Relaxed structures: TiN(001) on Zr-ended CaZrO3(010) (orthorhombic perovskite structure)

The metal film is strained to fit the substrate, and the learned potential PET-MAD placed it. DFT then relaxed the substrate's upper half and the film's two nearest planes, with the rest of the film rigid.

The substrate's slab alone (8 Ca, 24 O and 8 Zr atoms), relaxed in r2SCAN+rVV10:
40
Lattice="5.5648 0 0 0 5.7553 0 0 0 33.9603" pbc="T T F"
O 3.323 2.582 5.5
O 5.023 5.46 5.5
Ca 2.917 0.357 5.663
Ca 5.43 3.235 5.663
O 1.04 1.773 7.01
O 1.742 4.651 7.01
Zr 0.019 0.017 7.43
Zr 2.763 2.894 7.43
O 3.821 1.076 7.862
O 4.525 3.954 7.862
O 0.599 0.243 9.471
Ca 5.496 2.574 9.476
O 2.183 3.121 9.471
Ca 2.85 5.451 9.476
O 3.879 1.15 11
O 4.468 4.028 11
Zr 2.779 2.876 11.458
Zr 0.003 5.753 11.459
O 1.095 1.729 11.929
O 1.687 4.607 11.929
Ca 2.706 0.3 13.466
O 3.387 2.635 13.466
Ca 0.076 3.178 13.466
O 4.96 5.513 13.466
O 1.128 1.696 14.967
O 1.654 4.574 14.966
Zr 5.562 0.015 15.444
Zr 2.785 2.892 15.444
O 3.899 1.172 15.947
O 4.448 4.049 15.948
O 0.634 0.221 17.46
O 2.148 3.099 17.46
Ca 5.408 2.624 17.583
Ca 2.939 5.502 17.583
O 3.983 1.303 19.013
O 4.364 4.181 19.013
Zr 2.654 2.866 19.369
Zr 0.129 5.743 19.369
O 1.073 1.756 19.832
O 1.71 4.634 19.832

The strained film alone (16 N and 16 Ti atoms), relaxed in r2SCAN+rVV10:
32
Lattice="5.5648 0 0 0 5.7553 0 0 0 33.9603" pbc="T T F"
N 1.757 0.015 21.783
N 4.539 0.015 21.783
N 1.757 2.892 21.783
N 4.539 2.892 21.783
Ti 0.366 1.454 21.99
Ti 3.148 1.454 21.99
Ti 0.366 4.331 21.99
Ti 3.148 4.331 21.99
Ti 1.757 0.016 24.027
Ti 4.54 0.016 24.027
N 0.366 1.454 24.048
N 3.148 1.454 24.048
Ti 1.757 2.893 24.027
Ti 4.54 2.893 24.027
N 0.366 4.332 24.048
N 3.148 4.332 24.048
N 1.758 0.016 26.225
N 4.54 0.016 26.225
Ti 0.366 1.455 26.225
Ti 3.149 1.455 26.225
N 1.758 2.893 26.225
N 4.54 2.893 26.225
Ti 0.366 4.332 26.225
Ti 3.149 4.332 26.225
Ti 1.758 0.016 28.337
Ti 4.54 0.016 28.337
N 0.366 1.455 28.337
N 3.149 1.455 28.337
Ti 1.758 2.893 28.337
Ti 4.54 2.893 28.337
N 0.366 4.332 28.337
N 3.149 4.332 28.337
